Relaxed crystal structures

Li3In2Se4F (R-3m), relaxed in r2SCAN:
{"group": "R-3m", "cell": {"a": 3.924, "c": 48.781}, "sites": [["Li", "3a", 0, 0, 0], ["Li", "6c", 0, 0, 0.4658], ["In", "6c", 0, 0, 0.3999], ["Se", "6c", 0, 0, 0.0992], ["Se", "6c", 0, 0, 0.2991], ["F", "3b", 0, 0, 0.5]]}

Li3In2Se4F (I-4m2), relaxed in r2SCAN:
{"group": "I-4m2", "cell": {"a": 4.064, "c": 26.825}, "sites": [["F", "2a", 0, 0, 0], ["Li", "4f", 0, 0.5, 0.0153], ["Se", "4e", 0, 0, 0.4254], ["In", "4f", 0, 0.5, 0.8659], ["Se", "4e", 0, 0, 0.194], ["Li", "2c", 0, 0.5, 0.25]]}

Li3In2Se4F (P-421m), relaxed in r2SCAN:
{"group": "P-42_1m", "cell": {"a": 5.822, "c": 53.666}, "sites": [["Li", "2a", 0, 0, 0], ["Li", "2c", 0, 0.5, 0.4635], ["Li", "4d", 0, 0, 0.1141], ["Li", "4d", 0, 0, 0.2282], ["Li", "4d", 0, 0, 0.3423], ["Li", "4d", 0, 0, 0.4573], ["Li", "4e", 0.2312, 0.7312, 0.5056], ["In", "2c", 0, 0.5, 0.0571], ["In", "2c", 0, 0.5, 0.1712], ["In", "2c", 0, 0.5, 0.2853], ["In", "2c", 0, 0.5, 0.3995], ["In", "2c", 0, 0.5, 0.6007], ["In", "2c", 0, 0.5, 0.7147], ["In", "2c", 0, 0.5, 0.8288], ["In", "2c", 0, 0.5, 0.9429], ["Se", "4e", 0.25, 0.75, 0.0866], ["Se", "4e", 0.25, 0.75, 0.2007], ["Se", "4e", 0.25, 0.75, 0.3148], ["Se", "4e", 0.2501, 0.7501, 0.6301], ["Se", "4e", 0.25, 0.75, 0.7443], ["Se", "4e", 0.25, 0.75, 0.8584], ["Se", "4e", 0.25, 0.75, 0.9725], ["Se", "4e", 0.2517, 0.7517, 0.4287], ["F", "2b", 0, 0, 0.5], ["F", "2c", 0, 0.5, 0.4984], ["F", "4e", 0.2769, 0.7769, 0.5383]]}

Li3In2Se4F (Cm), relaxed in r2SCAN:
{"group": "Cm", "cell": {"a": 8.209, "b": 8.207, "c": 54.214, "beta": 92.09}, "sites": [["Li", "2a", 0, 0, 0], ["Li", "2a", 0.0191, 0, 0.1046], ["Li", "2a", 0.0462, 0, 0.2179], ["Li", "2a", 0.0735, 0, 0.3313], ["Li", "2a", 0.1008, 0, 0.4448], ["Li", "2a", 0.1281, 0, 0.5582], ["Li", "2a", 0.1553, 0, 0.6717], ["Li", "2a", 0.1825, 0, 0.7849], ["Li", "2a", 0.207, 0, 0.8895], ["Li", "2a", 0.2395, 0, 0.9605], ["Li", "2a", 0.4822, 0, 0.9253], ["Li", "2a", 0.5187, 0, 0.1041], ["Li", "2a", 0.5462, 0, 0.2178], ["Li", "2a", 0.5735, 0, 0.3313], ["Li", "2a", 0.6008, 0, 0.4448], ["Li", "2a", 0.6281, 0, 0.5582], ["Li", "2a", 0.6553, 0, 0.6717], ["Li", "2a", 0.6826, 0, 0.7854], ["Li", "2a", 0.7161, 0, 0.963], ["Li", "2a", 0.9601, 0, 0.9264], ["Li", "4b", 0.2218, 0.2613, 0.9282], ["Li", "4b", 0.4781, 0.241, 0.9631], ["In", "4b", 0.2553, 0.2502, 0.0476], ["In", "4b", 0.2826, 0.25, 0.1611], ["In", "4b", 0.3099, 0.25, 0.2746], ["In", "4b", 0.3371, 0.25, 0.388], ["In", "4b", 0.3644, 0.25, 0.5015], ["In", "4b", 0.3917, 0.25, 0.615], ["In", "4b", 0.419, 0.25, 0.7284], ["In", "4b", 0.4464, 0.2503, 0.8419], ["Se", "2a", 0.2603, 0, 0.077], ["Se", "2a", 0.2895, 0, 0.1905], ["Se", "2a", 0.3169, 0, 0.304], ["Se", "2a", 0.3442, 0, 0.4174], ["Se", "2a", 0.3715, 0, 0.5309], ["Se", "2a", 0.3988, 0, 0.6443], ["Se", "2a", 0.4266, 0, 0.7578], ["Se", "2a", 0.4728, 0, 0.8713], ["Se", "2a", 0.7644, 0, 0.0771], ["Se", "2a", 0.7898, 0, 0.1905], ["Se", "2a", 0.8169, 0, 0.304], ["Se", "2a", 0.8442, 0, 0.4174], ["Se", "2a", 0.8715, 0, 0.5309], ["Se", "2a", 0.8987, 0, 0.6443], ["Se", "2a", 0.9254, 0, 0.7578], ["Se", "2a", 0.9329, 0, 0.8713], ["Se", "4b", 0.0255, 0.2506, 0.1318], ["Se", "4b", 0.0528, 0.25, 0.2452], ["Se", "4b", 0.0801, 0.25, 0.3587], ["Se", "4b", 0.1074, 0.25, 0.4722], ["Se", "4b", 0.1347, 0.25, 0.5856], ["Se", "4b", 0.1619, 0.2499, 0.6991], ["Se", "4b", 0.1893, 0.248, 0.8125], ["Se", "4b", 0.4982, 0.2301, 0.0182], ["F", "2a", 0.2183, 0, 0.9233], ["F", "2a", 0.4765, 0, 0.961], ["F", "2a", 0.723, 0, 0.9281], ["F", "2a", 0.9813, 0, 0.9663], ["F", "4b", 0.2288, 0.2463, 0.9628], ["F", "4b", 0.4711, 0.2541, 0.9271]]}

Li3In2Se4F (Cm), relaxed in r2SCAN:
{"group": "Cm", "cell": {"a": 129.542, "b": 4.125, "c": 6.873, "beta": 92.62}, "sites": [["Li", "2a", 0, 0, 0], ["Se", "2a", 0.0001, 0, 0.3787], ["In", "2a", 0.5104, 0, 0.5049], ["Se", "2a", 0.5092, 0, 0.8847], ["In", "2a", 0.5281, 0, 0.0273], ["Se", "2a", 0.5294, 0, 0.4047], ["Li", "2a", 0.0384, 0, 0.5338], ["Se", "2a", 0.0383, 0, 0.9052], ["Li", "2a", 0.0572, 0, 0.0476], ["Se", "2a", 0.057, 0, 0.4202], ["In", "2a", 0.5672, 0, 0.5566], ["Se", "2a", 0.5665, 0, 0.9343], ["In", "2a", 0.5854, 0, 0.0723], ["Se", "2a", 0.5861, 0, 0.4511], ["Li", "2a", 0.0953, 0, 0.5814], ["Se", "2a", 0.0957, 0, 0.9538], ["Li", "2a", 0.1145, 0, 0.0975], ["Se", "2a", 0.114, 0, 0.4695], ["In", "2a", 0.6243, 0, 0.6054], ["Se", "2a", 0.6237, 0, 0.9833], ["In", "2a", 0.6426, 0, 0.1212], ["Se", "2a", 0.6432, 0, 0.5001], ["Li", "2a", 0.1524, 0, 0.6305], ["Se", "2a", 0.1529, 0, 1.003], ["Li", "2a", 0.1716, 0, 0.147], ["Se", "2a", 0.1712, 0, 0.5189], ["In", "2a", 0.6814, 0, 0.6547], ["Se", "2a", 0.6809, 0, 1.0326], ["In", "2a", 0.6998, 0, 0.1705], ["Se", "2a", 0.7003, 0, 0.5494], ["Li", "2a", 0.2095, 0, 0.6798], ["Se", "2a", 0.21, 0, 1.0524], ["Li", "2a", 0.2288, 0, 0.1964], ["Se", "2a", 0.2283, 0, 0.5682], ["In", "2a", 0.7386, 0, 0.704], ["Se", "2a", 0.738, 0, 0.0819], ["In", "2a", 0.7569, 0, 0.2198], ["Se", "2a", 0.7575, 0, 0.5987], ["Li", "2a", 0.2667, 0, 0.729], ["Se", "2a", 0.2672, 0, 0.1016], ["Li", "2a", 0.2859, 0, 0.2456], ["Se", "2a", 0.2855, 0, 0.6174], ["In", "2a", 0.7957, 0, 0.7533], ["Se", "2a", 0.7951, 0, 0.1312], ["In", "2a", 0.814, 0, 0.269], ["Se", "2a", 0.8146, 0, 0.6479], ["Li", "2a", 0.3239, 0, 0.7781], ["Se", "2a", 0.3243, 0, 0.1507], ["Li", "2a", 0.343, 0, 0.295], ["Se", "2a", 0.3427, 0, 0.6668], ["In", "2a", 0.8529, 0, 0.8029], ["Se", "2a", 0.8522, 0, 0.1805], ["In", "2a", 0.8711, 0, 0.3185], ["Se", "2a", 0.8718, 0, 0.6974], ["Li", "2a", 0.3812, 0, 0.8266], ["Se", "2a", 0.3813, 0, 0.1995], ["Li", "2a", 0.3999, 0, 0.3453], ["Se", "2a", 0.4001, 0, 0.717], ["In", "2a", 0.9102, 0, 0.8564], ["Se", "2a", 0.9088, 0, 0.2315], ["In", "2a", 0.9278, 0, 0.3641], ["Se", "2a", 0.9292, 0, 0.7458], ["Li", "2a", 0.4382, 0, 0.879], ["Se", "2a", 0.438, 0, 0.2531], ["F", "2a", 0.4525, 0, 0.8531], ["Li", "2a", 0.9542, 0, 0.859], ["Li", "2a", 0.4599, 0, 0.115], ["F", "2a", 0.9602, 0, 0.1025], ["F", "2a", 0.462, 0, 0.3885], ["Li", "2a", 0.9617, 0, 0.3854], ["Li", "2a", 0.4632, 0, 0.658], ["F", "2a", 0.9635, 0, 0.6702], ["F", "2a", 0.4752, 0, 1.0862], ["Li", "2a", 0.9753, 0, 1.0985], ["Li", "2a", 0.4766, 0, 0.3708], ["F", "2a", 0.9763, 0, 0.3686], ["F", "2a", 0.4784, 0, 0.6517], ["Li", "2a", 0.9788, 0, 0.6407], ["Li", "2a", 0.4845, 0, 0.8936], ["F", "2a", 0.9861, 0, 0.907]]}

Li3In2Se4F (Cm), relaxed in r2SCAN:
{"group": "Cm", "cell": {"a": 33.537, "b": 4.084, "c": 6.87, "beta": 85.11}, "sites": [["Li", "2a", 0, 0, 0], ["Se", "2a", -0.0044, 0, 0.3857], ["In", "2a", 0.5365, 0, 0.4819], ["Se", "2a", 0.5357, 0, 0.8623], ["In", "2a", 0.6085, 0, 0.957], ["Se", "2a", 0.6101, 0, 0.334], ["Li", "2a", 0.1459, 0, 0.4428], ["Se", "2a", 0.1489, 0, 0.8126], ["Li", "2a", 0.2214, 0, 0.9107], ["Se", "2a", 0.2186, 0, 0.2836], ["In", "2a", 0.7585, 0, 0.3955], ["Se", "2a", 0.7582, 0, 0.7733], ["In", "2a", 0.8318, 0, 0.8596], ["Se", "2a", 0.8316, 0, 0.2404], ["Li", "2a", 0.3666, 0, 0.3527], ["Se", "2a", 0.3734, 0, 0.7255], ["F", "2a", 0.4156, 0, 0.2242], ["Li", "2a", 0.9263, 0, 0.2295], ["Li", "2a", 0.4324, 0, 0.9605], ["F", "2a", 0.9465, 0, 0.9751]]}

Li3In2Se4F (Cmc21), relaxed in r2SCAN:
{"group": "Cmc2_1", "cell": {"a": 4.123, "b": 127.94, "c": 6.98}, "sites": [["Li", "4a", 0, 0.0097, -0.0025], ["Se", "4a", 0, 0.0092, 0.3675], ["In", "4a", 0, 0.5195, 0.4955], ["Se", "4a", 0, 0.5189, 0.8694], ["In", "4a", 0, 0.5379, -0.0045], ["Se", "4a", 0, 0.5386, 0.3694], ["Li", "4a", 0, 0.0478, 0.4973], ["Se", "4a", 0, 0.0482, 0.8674], ["Li", "4a", 0, 0.0671, -0.0027], ["Se", "4a", 0, 0.0667, 0.3673], ["In", "4a", 0, 0.577, 0.4954], ["Se", "4a", 0, 0.5763, 0.8692], ["In", "4a", 0, 0.5953, -0.0046], ["Se", "4a", 0, 0.596, 0.3692], ["Li", "4a", 0, 0.1053, 0.4969], ["Se", "4a", 0, 0.1056, 0.8671], ["Li", "4a", 0, 0.1245, -0.0025], ["Se", "4a", 0, 0.1242, 0.3673], ["In", "4a", 0, 0.6345, 0.4958], ["Se", "4a", 0, 0.6337, 0.8694], ["In", "4a", 0, 0.6527, -0.0041], ["Se", "4a", 0, 0.6536, 0.3695], ["Li", "4a", 0, 0.163, 0.4959], ["Se", "4a", 0, 0.1629, 0.8667], ["Li", "4a", 0, 0.1816, 0], ["Se", "4a", 0, 0.1821, 0.3688], ["In", "4a", 0, 0.6924, 0.4994], ["Se", "4a", 0, 0.6904, 0.8712], ["In", "4a", 0, 0.7093, -0.0011], ["Se", "4a", 0, 0.7114, 0.3712], ["Li", "4a", 0, 0.2217, 0.4929], ["Se", "4a", 0, 0.2195, 0.8682], ["F", "4a", 0, 0.2363, 0.4631], ["Li", "4a", 0, 0.7414, 0.4632], ["Li", "4a", 0, 0.2427, 0.7089], ["F", "4a", 0, 0.742, 0.7206], ["Li", "4a", 0, 0.2427, 0.2196], ["F", "4a", 0, 0.7418, 0.2059], ["F", "4a", 0, 0.2435, 0.9646], ["Li", "4a", 0, 0.7376, 0.9625]]}

LiInSe2 (Pmc21), relaxed in r2SCAN:
{"group": "Pmc2_1", "cell": {"a": 4.16, "b": 7.369, "c": 6.865}, "sites": [["Li", "2a", 0, 0.168, 0], ["Se", "2a", 0, 0.1617, 0.3731], ["In", "2b", 0.5, 0.3394, 0.5001], ["Se", "2b", 0.5, 0.3282, 0.8791]]}

Li3In2Se4F (P21), relaxed in r2SCAN:
{"group": "P2_1", "cell": {"a": 12.214, "b": 6.84, "c": 12.497, "beta": 117.27}, "sites": [["Li", "2a", 0.026, 0, 0.3444], ["Li", "2a", 0.0478, 0.6566, 0.5071], ["Li", "2a", 0.1014, 0.915, 0.6684], ["Li", "2a", 0.2633, 0.5383, 0.7355], ["Li", "2a", 0.2754, 0.5357, 0.0635], ["Li", "2a", 0.3901, 0.0307, 0.2872], ["In", "2a", 0.0529, 0.0214, 0.9476], ["In", "2a", 0.2725, 0.5155, 0.3919], ["In", "2a", 0.3853, 0.0249, 0.6104], ["In", "2a", 0.3919, 0.0406, 0.9506], ["Se", "2a", 0.0445, 0.6373, 0.2805], ["Se", "2a", 0.0556, 0.644, 0.9309], ["Se", "2a", 0.256, 0.1359, 0.3898], ["Se", "2a", 0.2746, 0.162, 0.7301], ["Se", "2a", 0.2755, 0.1613, 0.0658], ["Se", "2a", 0.3763, 0.6429, 0.6133], ["Se", "2a", 0.3844, 0.6607, 0.9471], ["Se", "2a", 0.3899, 0.6528, 0.281], ["F", "2a", 0.0364, 0.926, 0.501], ["F", "2a", 0.1108, 0.6501, 0.6757]]}
